Relaxed structures from a DFT study of interstitial H near the interface of monoclinic ZrO2(001) on amorphous SiO2

They can include metastable forms and reference structures, such as a clean host or a free molecule. Learned potentials proposed many of the starting structures, and made any amorphous part.

A periodic cell (HO178Si39Zr50, charge -1), relaxed in r2SCAN:
268
Lattice="11.5549 0 0 0.1303 11.6515 0 0 0 26.6745" pbc="T T T"
O 10.612 1.841 0.131
O 0.567 4.104 0.066
O 2.926 8.68 0.107
O 8.04 8.88 0.123
O 3.501 11.398 0.065
O 1.188 6.789 0.199
O 6.293 4.158 0.337
O 2.829 2.279 0.508
O 9.766 5.346 0.537
O 0.624 9.374 0.505
O 7.531 0.255 0.669
Zr 5.756 11.471 0.718
O 5.501 7.033 0.817
Zr 3.568 6.797 1.038
Zr 10.112 9.06 1.004
Zr 0.832 2.242 1.257
Zr 7.893 4.496 1.29
Zr 9.226 0.772 1.445
Zr 4.834 3.185 1.409
Zr 0.177 5.621 1.605
Zr 2.472 10.166 1.561
Zr 6.904 8.002 1.705
O 1.239 0.303 1.785
O 3.717 4.886 1.781
O 8.453 2.7 1.892
O 5.963 9.774 1.909
O 10.776 7.403 2.04
O 5.554 1.438 2.383
O 10.235 10.759 2.428
O 7.853 6.183 2.519
O 0.963 3.807 2.564
O 3.361 8.43 2.598
O 8.729 8.701 2.749
O 10.956 1.747 2.776
O 1.804 6.311 2.798
O 3.956 11.043 2.771
O 6.404 4.012 2.882
O 3.605 2.848 3.251
O 10.44 5.137 3.251
O 1.292 9.802 3.276
O 8.25 0.554 3.352
O 5.989 7.622 3.551
Zr 2.712 4.633 3.743
Zr 0.398 11.648 3.687
Zr 7.28 2.322 3.801
Zr 9.611 7.006 3.773
Zr 4.931 9.41 3.789
Zr 4.058 1.048 4.059
Zr 8.768 10.357 4.125
Zr 11.007 3.384 4.201
Zr 1.842 7.992 4.159
Zr 6.444 5.693 4.252
O 1.993 0.778 4.428
O 4.422 5.407 4.516
O 6.752 10.103 4.489
O 9.018 3.02 4.639
O 11.377 7.571 4.602
O 5.957 1.31 5.086
O 1.369 3.656 5.119
O 10.676 10.636 5.071
O 8.352 5.952 5.205
O 3.718 8.309 5.197
O 11.271 1.479 5.38
O 2.144 6.125 5.439
O 9.084 8.435 5.414
O 4.461 10.802 5.375
O 6.739 3.792 5.462
O 3.667 2.059 5.934
O 1.413 9.063 5.925
O 10.66 4.427 6.028
O 8.396 11.304 5.991
O 6.053 6.622 6.125
Zr 1.652 1.756 6.342
Zr 4.01 6.394 6.447
Zr 10.988 8.668 6.391
Zr 6.368 11.034 6.37
Zr 8.681 4.011 6.548
Zr 10.043 0.353 6.707
H 8.442 1.929 6.82
Zr 5.417 2.763 6.78
Zr 3.177 9.725 6.787
Zr 0.848 5.139 6.852
Zr 7.811 7.385 6.859
O 6.8 9.174 7.141
O 2.226 11.544 7.073
O 4.416 4.547 7.174
O 11.459 6.939 7.296
O 6.282 1.033 7.747
O 1.642 3.376 7.736
O 10.99 10.351 7.658
O 4.074 8.031 7.824
O 0.116 1.253 7.94
O 8.671 5.721 7.874
O 4.861 10.596 7.984
O 7.063 3.637 8.07
O 2.525 5.983 8.08
O 9.469 8.263 8.109
O 9.654 3.141 8.266
O 8.998 0.165 8.538
O 2.033 9.371 8.523
O 4.31 2.44 8.59
O 11.483 4.927 8.795
O 6.744 7.104 8.773
Zr 1.156 11.227 8.925
Zr 8.083 1.933 8.966
Zr 3.326 4.223 9.044
Zr 5.742 8.889 9.022
Zr 10.372 6.612 9.195
Zr 11.47 2.941 9.347
Zr 4.79 0.612 9.358
Zr 9.498 9.933 9.415
Zr 7.193 5.26 9.517
Zr 2.538 7.646 9.525
O 2.783 0.216 9.735
O 7.484 9.675 9.747
O 5.156 4.922 9.928
O 0.552 7.319 10.023
O 11.362 10.314 10.237
O 6.69 0.885 10.347
O 2.004 3.249 10.346
O 0.539 1.097 10.466
O 9.689 2.011 10.482
O 9.06 5.501 10.531
O 4.468 7.819 10.476
O 7.468 3.372 10.632
O 5.217 10.323 10.592
O 2.866 5.669 10.659
O 9.818 8.088 10.85
O 4.381 1.662 11.136
O 2.159 9.022 11.148
O 9.069 10.997 11.223
O 11.265 3.898 11.283
Zr 2.323 1.241 11.574
O 6.768 6.173 11.608
Zr 10.598 0.4 11.711
Zr 4.758 5.968 11.69
Zr 7.147 10.579 11.678
Zr 9.26 3.687 11.781
Zr 0.175 8.503 11.836
Zr 6.2 2.239 11.87
Zr 1.55 4.636 12.004
Zr 3.9 9.58 12.007
Zr 8.503 7.124 12.448
O 7.541 8.82 12.403
O 3.083 11.28 12.436
O 1.478 6.978 12.54
O 5.038 3.885 12.576
O 11.184 10.256 12.753
O 2.552 2.932 12.897
O 0.652 0.676 13.017
O 7.299 0.726 12.993
O 9.72 1.775 13.141
O 3.989 7.797 13.114
O 5.553 10.65 13.146
O 7.629 3.142 13.204
O 9.441 5.064 13.232
O 3.276 5.444 13.275
O 10.599 7.229 13.293
Si 4.005 3.125 13.6
O 0.477 4.883 13.647
Si 2.691 6.925 13.609
O 4.767 1.612 13.698
Si 8.261 1.774 13.839
Si 10.72 5.722 14.013
O 1.471 9.558 14.076
Si 0.563 11.049 14.084
Si 5.007 0.053 14.299
O 8.133 7.046 14.447
O 3.904 10.993 15.016
O 10.721 10.97 15.019
O 3.899 3.595 15.102
O 2.187 7.291 15.115
O 1.338 0.103 15.353
O 6.043 0.262 15.513
O 8.109 1.732 15.456
Si 1.492 8.714 15.486
O 10.6 5.518 15.62
O 8.927 9.168 15.825
Si 8.23 7.696 15.902
O 11.507 8.637 15.967
Si 10.377 9.821 16.084
Si 2.72 11.102 16.095
Si 6.791 1.389 16.377
O 6.751 7.841 16.526
O 5.881 2.724 16.616
Si 4.499 3.588 16.585
O 2.36 9.571 16.557
O 4.693 5.147 16.948
O 9.018 6.848 17.072
Si 10.324 5.909 17.158
O 3.139 0.295 17.351
O 3.349 2.947 17.519
O 10.418 10.441 17.571
O 11.61 6.7 17.747
O 4.528 7.744 17.732
O 7.132 0.748 17.823
Si 6.039 8.354 17.863
O 6.279 9.945 17.945
Si 4.129 6.195 18.048
O 10.123 4.681 18.249
O 2.544 6.051 18.225
Si 2.935 1.59 18.283
O 1.394 1.63 18.743
Si 7.033 11.104 18.793
Si 1.142 6.446 18.904
Si 10.121 10.659 19.127
O 6.603 7.762 19.282
O 4.883 5.762 19.413
O 8.506 10.692 19.361
O 3.953 1.498 19.52
O 10.707 0.379 19.596
Si 10.762 4.399 19.742
O 0.59 5.245 19.841
O 1.33 7.789 19.763
Si 0.308 1.454 19.93
O 10.813 9.462 19.989
O 6.012 11.393 20.021
O 11.091 2.858 20.064
Si 6.105 6.502 20.16
O 7.346 5.502 20.365
O 1.787 10.235 20.517
Si 0.705 9.016 20.578
Si 4.791 0.748 20.664
O 9.773 4.861 20.94
O 1.138 1.01 21.277
O 5.714 1.832 21.419
O 3.65 0.021 21.597
Si 8.31 5.022 21.571
O 5.506 6.905 21.622
Si 2.178 11.35 21.645
O 7.718 3.594 22.135
O 5.22 4.285 22.082
O 0.535 8.59 22.136
Si 6.202 3.03 22.365
Si 5.072 5.778 22.701
O 8.317 6.184 22.729
O 1.731 10.709 23.091
O 3.583 5.903 23.251
Si 0.772 9.428 23.497
O 6.043 2.431 23.871
O 6.062 5.89 23.978
Si 7.478 6.637 24.06
O 10.901 9.903 24.065
O 7.234 8.212 24.316
O 10.219 0.696 24.424
O 1.753 4.654 24.436
O 11.342 2.986 24.494
O 3.55 1.436 24.642
O 8.392 10.469 24.576
Si 3.254 5.173 24.671
O 1.386 8.482 24.654
O 10.841 5.52 24.82
Si 4.843 2.416 24.942
Si 9.912 10.851 24.898
O 4.212 3.897 24.997
Si 0.36 4.363 25.134
Si 11.202 1.608 25.286
O 8.27 6.056 25.351
Si 7.386 9.459 25.367
O 1.151 1.05 25.716
Si 9.81 6.247 25.834
O 6.054 10.25 25.791
O 3.471 6.189 25.85
Si 2.785 1.078 26.032
O 10.25 7.761 26.063
Si 1.424 8.274 26.256
O 5.3 1.829 26.399
O 10.071 10.844 26.512

A periodic cell (HO178Si39Zr50, charge -1), relaxed in r2SCAN:
268
Lattice="11.5549 0 0 0.1303 11.6515 0 0 0 26.6745" pbc="T T T"
O 0.551 4.103 0.049
O 10.599 1.833 0.103
O 2.893 8.691 0.086
O 8.018 8.894 0.11
O 3.479 11.396 0.053
O 1.172 6.786 0.191
O 6.221 4.179 0.298
O 2.791 2.276 0.487
O 9.748 5.335 0.535
O 0.592 9.371 0.49
O 7.502 0.247 0.632
Zr 5.726 11.474 0.702
O 5.464 7.052 0.796
Zr 3.533 6.808 1.007
Zr 10.082 9.07 0.995
Zr 0.801 2.23 1.246
Zr 7.834 4.502 1.236
Zr 9.193 0.773 1.413
Zr 4.779 3.198 1.394
Zr 0.141 5.611 1.594
Zr 2.434 10.164 1.552
Zr 6.872 8.02 1.682
O 1.204 0.301 1.779
O 8.387 2.693 1.814
O 3.654 4.895 1.755
O 5.937 9.793 1.908
O 10.743 7.408 2.021
O 5.513 1.439 2.364
O 10.198 10.762 2.409
O 7.802 6.191 2.465
O 0.914 3.792 2.557
O 3.316 8.427 2.579
O 8.69 8.713 2.741
O 10.904 1.736 2.76
O 6.344 4.017 2.83
O 1.745 6.303 2.801
O 3.916 11.041 2.757
O 3.558 2.848 3.236
O 10.406 5.141 3.234
O 8.198 0.551 3.311
O 1.244 9.798 3.264
O 5.945 7.632 3.528
Zr 7.197 2.297 3.73
Zr 2.648 4.626 3.734
Zr 9.574 7.016 3.743
Zr 0.338 11.638 3.691
Zr 4.9 9.427 3.79
Zr 4.006 1.035 4.046
Zr 1.783 7.987 4.141
Zr 8.712 10.374 4.135
Zr 10.941 3.369 4.18
Zr 6.367 5.709 4.186
O 1.946 0.768 4.42
O 8.932 3.035 4.538
O 4.36 5.4 4.49
O 6.713 10.116 4.507
O 11.318 7.563 4.597
O 5.889 1.325 5.053
O 1.307 3.655 5.125
O 8.284 5.96 5.136
O 10.612 10.635 5.072
O 3.664 8.3 5.174
O 11.24 1.467 5.375
O 6.67 3.796 5.409
O 2.091 6.111 5.439
O 9.033 8.435 5.408
O 4.409 10.807 5.357
O 3.596 2.064 5.921
O 1.336 9.043 5.903
O 10.578 4.423 5.986
O 8.337 11.372 6.003
O 6.004 6.574 6.081
Zr 1.591 1.731 6.335
Zr 8.547 4.075 6.399
Zr 3.958 6.409 6.431
Zr 10.931 8.675 6.395
Zr 6.329 11.041 6.444
Zr 5.328 2.782 6.731
Zr 9.98 0.402 6.76
Zr 0.782 5.096 6.824
Zr 7.757 7.362 6.813
Zr 3.108 9.713 6.752
O 6.661 9.081 7.016
O 2.085 11.513 7.045
O 9.069 2.256 7.19
O 4.401 4.574 7.191
O 11.424 6.908 7.29
O 6.244 1.161 7.667
O 10.95 10.353 7.685
O 1.652 3.376 7.753
O 8.661 5.694 7.811
O 4.021 8.013 7.806
O 4.578 10.619 7.922
O 0.098 1.289 8.017
O 7.093 3.677 8.04
O 2.469 5.946 8.089
O 9.427 8.248 8.095
O 1.96 9.336 8.516
H 6.632 10.784 8.513
O 8.889 0.083 8.593
O 4.297 2.438 8.585
O 11.23 4.737 8.674
O 6.717 7.096 8.707
Zr 5.805 9.002 8.937
Zr 1.119 11.189 8.938
Zr 7.985 1.912 8.968
Zr 3.369 4.226 9.038
Zr 10.336 6.573 9.148
Zr 4.822 0.543 9.299
Zr 0.168 2.917 9.426
Zr 9.451 9.912 9.428
Zr 7.169 5.282 9.471
Zr 2.549 7.623 9.482
O 2.75 0.224 9.714
O 5.159 4.944 9.928
O 9.728 2.439 9.966
O 0.559 7.149 9.989
O 7.554 9.357 9.988
O 6.691 0.868 10.317
O 11.335 10.207 10.259
O 2.037 3.204 10.361
O 9.031 5.432 10.466
O 4.461 7.843 10.451
O 0.49 0.992 10.62
O 7.407 3.341 10.597
O 5.248 10.347 10.574
O 2.877 5.645 10.697
O 9.816 7.952 10.846
O 4.382 1.62 11.102
O 2.131 8.956 11.141
O 9.046 11.07 11.211
O 11.349 3.925 11.327
Zr 2.372 1.21 11.571
O 6.771 6.234 11.618
Zr 9.291 3.674 11.665
Zr 4.767 6.004 11.689
Zr 7.164 10.502 11.73
Zr 6.19 2.215 11.84
Zr 0.139 8.336 11.783
Zr 10.715 0.003 11.907
Zr 3.89 9.548 11.926
Zr 1.582 4.641 12.089
O 3.072 11.24 12.421
Zr 8.51 7.113 12.498
O 5.049 3.876 12.563
O 1.504 6.961 12.633
O 7.714 8.885 12.648
O 11.094 9.935 12.773
O 9.714 1.665 12.927
O 2.581 2.919 12.911
O 7.266 0.688 12.977
O 7.683 3.105 13.124
O 4.029 7.825 13.093
O 0.707 0.643 13.246
O 9.47 4.985 13.178
O 5.513 10.598 13.167
O 3.339 5.478 13.35
O 10.604 7.139 13.316
Si 4.04 3.11 13.6
O 4.796 1.595 13.674
Si 8.303 1.731 13.731
O 0.515 4.85 13.732
Si 2.752 6.964 13.657
Si 10.704 5.635 14.027
Si 5.055 0.051 14.3
O 1.597 9.885 14.341
O 8.194 6.945 14.505
Si 0.835 11.357 14.547
O 3.93 3.551 15.111
O 2.308 7.464 15.143
O 3.942 11.137 15.129
O 10.88 11.089 15.137
O 8.213 1.704 15.361
O 6.142 0.253 15.473
O 10.515 5.394 15.627
Si 1.632 8.863 15.614
O 9.07 9.166 15.678
O 1.515 0.364 15.814
Si 8.356 7.707 15.896
O 11.648 8.734 16.087
Si 10.457 9.854 16.107
Si 6.9 1.395 16.309
Si 2.933 11.19 16.368
O 5.999 2.744 16.535
Si 4.606 3.594 16.559
O 6.899 7.888 16.557
O 2.506 9.656 16.745
O 4.772 5.168 16.882
O 9.189 6.952 17.1
Si 10.395 5.881 17.157
O 3.445 0.3 17.632
O 3.507 2.962 17.556
O 0.234 6.568 17.617
O 10.328 10.45 17.591
O 4.661 7.744 17.737
O 7.227 0.774 17.77
Si 6.167 8.368 17.893
Si 4.26 6.192 18.032
O 6.388 9.961 17.97
O 10.148 4.729 18.317
O 2.685 6.067 18.293
Si 3.09 1.675 18.421
O 1.516 1.669 18.761
Si 7.085 11.174 18.788
Si 1.234 6.443 18.87
Si 10.139 10.724 19.155
O 5.064 5.707 19.348
O 6.716 7.766 19.311
O 8.536 10.812 19.446
O 10.796 0.43 19.542
O 4.006 1.737 19.737
O 1.31 7.837 19.666
Si 10.832 4.434 19.789
Si 0.4 1.487 19.925
O 0.656 5.291 19.853
O 5.996 11.487 19.944
O 10.835 9.528 20.009
O 11.191 2.892 20.071
Si 6.217 6.483 20.159
O 7.465 5.503 20.404
O 1.834 10.239 20.506
Si 0.731 9.037 20.552
Si 4.848 0.801 20.74
O 9.87 4.861 21.024
O 1.197 1.011 21.278
O 3.7 0.004 21.605
O 5.854 1.753 21.561
Si 8.396 5.028 21.636
O 5.537 6.865 21.591
Si 2.224 11.341 21.648
O 5.276 4.244 22.062
O 0.571 8.58 22.102
O 7.792 3.607 22.206
Si 6.282 3.028 22.435
Si 5.092 5.739 22.67
O 8.362 6.197 22.781
O 1.752 10.694 23.081
O 3.594 5.863 23.197
Si 0.773 9.421 23.471
O 6.083 2.496 23.958
O 6.065 5.866 23.957
O 10.894 9.909 24.012
Si 7.465 6.634 24.082
O 7.204 8.206 24.32
O 10.206 0.694 24.395
O 1.716 4.71 24.41
O 11.349 2.982 24.472
O 8.38 10.458 24.546
O 3.555 1.436 24.63
Si 3.231 5.192 24.64
O 1.356 8.469 24.638
O 10.79 5.502 24.811
Si 9.903 10.845 24.863
Si 4.827 2.437 24.959
O 4.157 3.9 24.992
Si 0.339 4.368 25.119
Si 11.194 1.601 25.259
O 8.225 6.053 25.395
Si 7.366 9.467 25.353
O 1.137 1.028 25.68
O 3.461 6.228 25.8
Si 9.782 6.241 25.838
O 6.031 10.256 25.768
Si 2.767 1.072 26.01
O 10.223 7.757 26.049
Si 1.392 8.273 26.242
O 5.262 1.836 26.414
O 10.056 10.838 26.478

A periodic cell (HO178Si39Zr50, charge -1), relaxed in r2SCAN:
268
Lattice="11.5549 0 0 0.1303 11.6515 0 0 0 26.6745" pbc="T T T"
O 10.604 1.853 0.093
O 0.549 4.125 0.053
O 2.893 8.717 0.089
O 8.013 8.918 0.103
O 3.484 11.421 0.067
O 1.177 6.808 0.209
O 6.203 4.206 0.313
O 7.497 0.298 0.537
O 2.781 2.302 0.478
O 9.739 5.35 0.549
O 0.588 9.39 0.496
Zr 5.733 11.497 0.669
O 5.469 7.088 0.757
Zr 3.546 6.832 1.003
Zr 10.077 9.079 0.996
Zr 7.822 4.521 1.245
Zr 0.795 2.254 1.251
Zr 9.175 0.789 1.368
Zr 4.763 3.213 1.396
Zr 0.138 5.633 1.611
Zr 2.423 10.182 1.564
Zr 6.862 8.045 1.679
O 1.211 0.33 1.799
O 8.386 2.711 1.804
O 3.657 4.932 1.777
O 5.922 9.822 1.896
O 10.742 7.426 2.038
O 5.483 1.451 2.346
O 10.187 10.789 2.4
O 7.787 6.208 2.474
O 0.906 3.808 2.562
O 3.296 8.44 2.584
O 8.684 8.728 2.721
O 10.892 1.751 2.759
O 6.345 4.017 2.848
O 1.718 6.32 2.839
O 3.885 11.043 2.792
O 8.119 0.532 3.191
O 3.518 2.86 3.218
O 10.407 5.156 3.256
O 1.228 9.817 3.274
O 5.901 7.626 3.497
Zr 0.198 0.01 3.699
Zr 7.2 2.291 3.727
Zr 2.635 4.651 3.748
Zr 9.57 7.032 3.76
Zr 4.863 9.423 3.779
Zr 3.973 1.068 4.04
Zr 8.707 10.41 4.088
Zr 10.932 3.37 4.189
Zr 6.369 5.721 4.192
Zr 1.749 8.02 4.183
O 1.94 0.755 4.46
O 8.921 3.03 4.534
O 4.361 5.394 4.518
O 6.708 10.073 4.488
O 11.299 7.622 4.634
O 5.845 1.346 5.034
O 1.29 3.662 5.129
O 8.269 5.951 5.141
O 10.588 10.605 5.053
O 3.655 8.32 5.186
O 11.229 1.43 5.383
O 6.659 3.796 5.43
O 8.979 8.41 5.375
O 4.426 10.812 5.379
O 2.088 6.121 5.453
O 8.258 11.644 5.785
O 3.589 2.114 5.915
O 10.564 4.428 5.992
O 1.358 9.088 5.958
O 5.998 6.657 6.075
Zr 6.339 11.06 6.32
Zr 1.573 1.745 6.355
Zr 8.541 4.06 6.409
Zr 3.955 6.41 6.43
Zr 10.848 8.776 6.429
Zr 5.332 2.77 6.741
Zr 9.921 0.291 6.776
Zr 0.753 5.135 6.826
Zr 7.756 7.385 6.822
Zr 3.119 9.745 6.787
O 6.801 9.208 7.134
H 9.281 10.094 7.053
O 2.254 11.589 7.138
O 9.062 2.257 7.202
O 4.423 4.586 7.205
O 11.426 6.934 7.296
O 6.254 1.075 7.69
O 11.256 10.391 7.729
O 1.662 3.414 7.76
O 8.624 5.683 7.822
O 4.055 8.027 7.8
O 0.136 1.315 8.02
O 4.855 10.609 7.985
O 7.065 3.655 8.057
O 2.48 5.976 8.101
O 9.454 8.164 8.139
O 8.95 0.145 8.623
O 4.282 2.446 8.581
O 2.099 9.394 8.593
O 11.224 4.737 8.673
O 6.7 7.091 8.734
Zr 7.988 1.926 8.966
Zr 3.345 4.249 9.039
Zr 5.721 8.895 8.99
Zr 1.133 11.225 8.98
Zr 10.346 6.558 9.162
Zr 4.754 0.612 9.335
Zr 9.459 9.925 9.309
Zr 0.17 2.92 9.423
Zr 7.159 5.261 9.486
Zr 2.529 7.631 9.509
O 2.781 0.227 9.796
O 7.481 9.609 9.76
O 5.146 4.922 9.945
O 9.729 2.461 9.973
O 0.561 7.163 10.007
O 6.646 0.86 10.308
O 11.329 10.203 10.275
O 2.034 3.202 10.374
O 9.016 5.436 10.489
O 4.452 7.81 10.459
O 0.487 0.998 10.632
O 7.409 3.33 10.608
O 5.215 10.313 10.584
O 2.868 5.639 10.71
O 9.79 7.956 10.841
O 4.367 1.666 11.143
O 2.123 8.966 11.188
O 9.035 11.059 11.173
O 11.345 3.941 11.335
Zr 2.346 1.221 11.625
O 6.758 6.19 11.611
Zr 9.295 3.669 11.678
Zr 4.756 5.975 11.712
Zr 7.141 10.545 11.665
Zr 0.116 8.354 11.791
Zr 6.186 2.227 11.856
Zr 10.815 11.634 11.889
Zr 3.88 9.568 11.966
Zr 1.571 4.646 12.105
O 7.602 8.831 12.443
Zr 8.503 7.095 12.452
O 3.092 11.267 12.481
O 5.048 3.881 12.598
O 1.489 6.962 12.636
O 11.053 9.938 12.798
O 9.708 1.671 12.92
O 2.571 2.928 12.942
O 7.27 0.696 12.963
O 7.674 3.112 13.141
O 4.022 7.822 13.101
O 0.696 0.645 13.229
O 9.453 4.991 13.189
O 5.531 10.611 13.167
O 10.592 7.141 13.303
O 3.322 5.48 13.365
Si 4.035 3.108 13.626
O 4.79 1.596 13.705
Si 8.301 1.734 13.734
O 0.499 4.854 13.745
Si 2.736 6.969 13.661
Si 10.69 5.645 14.028
Si 5.06 0.045 14.312
O 1.586 9.893 14.336
O 8.178 7.017 14.467
Si 0.838 11.372 14.54
O 3.924 3.56 15.132
O 2.29 7.475 15.146
O 3.969 11.089 15.149
O 10.891 11.123 15.154
O 8.217 1.703 15.364
O 6.151 0.257 15.48
O 10.498 5.416 15.629
Si 1.609 8.873 15.612
O 9.051 9.216 15.665
O 1.548 0.389 15.781
Si 8.344 7.751 15.873
O 11.621 8.744 16.07
Si 10.447 9.881 16.105
Si 6.904 1.4 16.315
Si 2.936 11.19 16.366
O 6.003 2.75 16.541
O 6.887 7.917 16.541
Si 4.611 3.602 16.575
O 2.469 9.669 16.751
O 4.78 5.175 16.898
O 9.18 6.994 17.075
Si 10.38 5.916 17.154
O 3.443 0.307 17.628
O 3.512 2.971 17.572
O 0.221 6.597 17.616
O 10.323 10.457 17.598
O 4.656 7.756 17.733
O 7.228 0.783 17.779
Si 6.161 8.382 17.886
Si 4.254 6.205 18.036
O 6.38 9.975 17.976
O 10.128 4.765 18.315
O 2.675 6.081 18.28
Si 3.085 1.677 18.423
O 1.509 1.67 18.754
Si 7.081 11.183 18.797
Si 1.227 6.46 18.864
Si 10.134 10.731 19.162
O 6.717 7.772 19.299
O 5.046 5.729 19.361
O 10.788 0.439 19.546
O 8.531 10.816 19.453
O 3.992 1.735 19.742
O 1.311 7.848 19.668
Si 10.822 4.452 19.779
O 0.648 5.304 19.842
Si 0.392 1.498 19.92
O 11.182 2.907 20.049
O 10.832 9.536 20.015
O 5.993 11.496 19.953
Si 6.214 6.499 20.16
O 7.459 5.515 20.402
O 1.829 10.253 20.509
Si 0.73 9.047 20.556
Si 4.841 0.808 20.747
O 9.865 4.87 21.021
O 1.191 1.027 21.275
O 3.694 0.013 21.615
O 5.842 1.769 21.562
Si 8.391 5.038 21.634
O 5.544 6.887 21.594
Si 2.216 11.356 21.651
O 5.272 4.265 22.058
O 0.575 8.588 22.106
O 7.786 3.616 22.2
Si 6.273 3.046 22.432
Si 5.09 5.761 22.67
O 8.361 6.202 22.783
O 1.742 10.71 23.083
O 3.591 5.892 23.192
Si 0.769 9.431 23.475
O 6.075 2.517 23.955
O 6.061 5.88 23.959
O 10.887 9.916 24.009
Si 7.465 6.643 24.083
O 7.212 8.217 24.311
O 10.21 0.707 24.39
O 1.705 4.745 24.405
O 11.367 2.992 24.47
O 8.377 10.475 24.536
O 3.548 1.452 24.628
Si 3.222 5.218 24.633
O 1.351 8.485 24.646
O 10.777 5.508 24.818
Si 9.899 10.859 24.857
Si 4.815 2.461 24.952
O 4.143 3.922 24.977
Si 0.337 4.384 25.123
Si 11.203 1.611 25.254
Si 7.363 9.481 25.341
O 8.218 6.064 25.4
O 1.138 1.024 25.68
O 6.02 10.262 25.746
O 3.455 6.247 25.799
Si 9.775 6.248 25.849
Si 2.765 1.089 26.012
O 10.219 7.763 26.059
Si 1.393 8.291 26.252
O 5.249 1.866 26.407
O 10.053 10.851 26.472
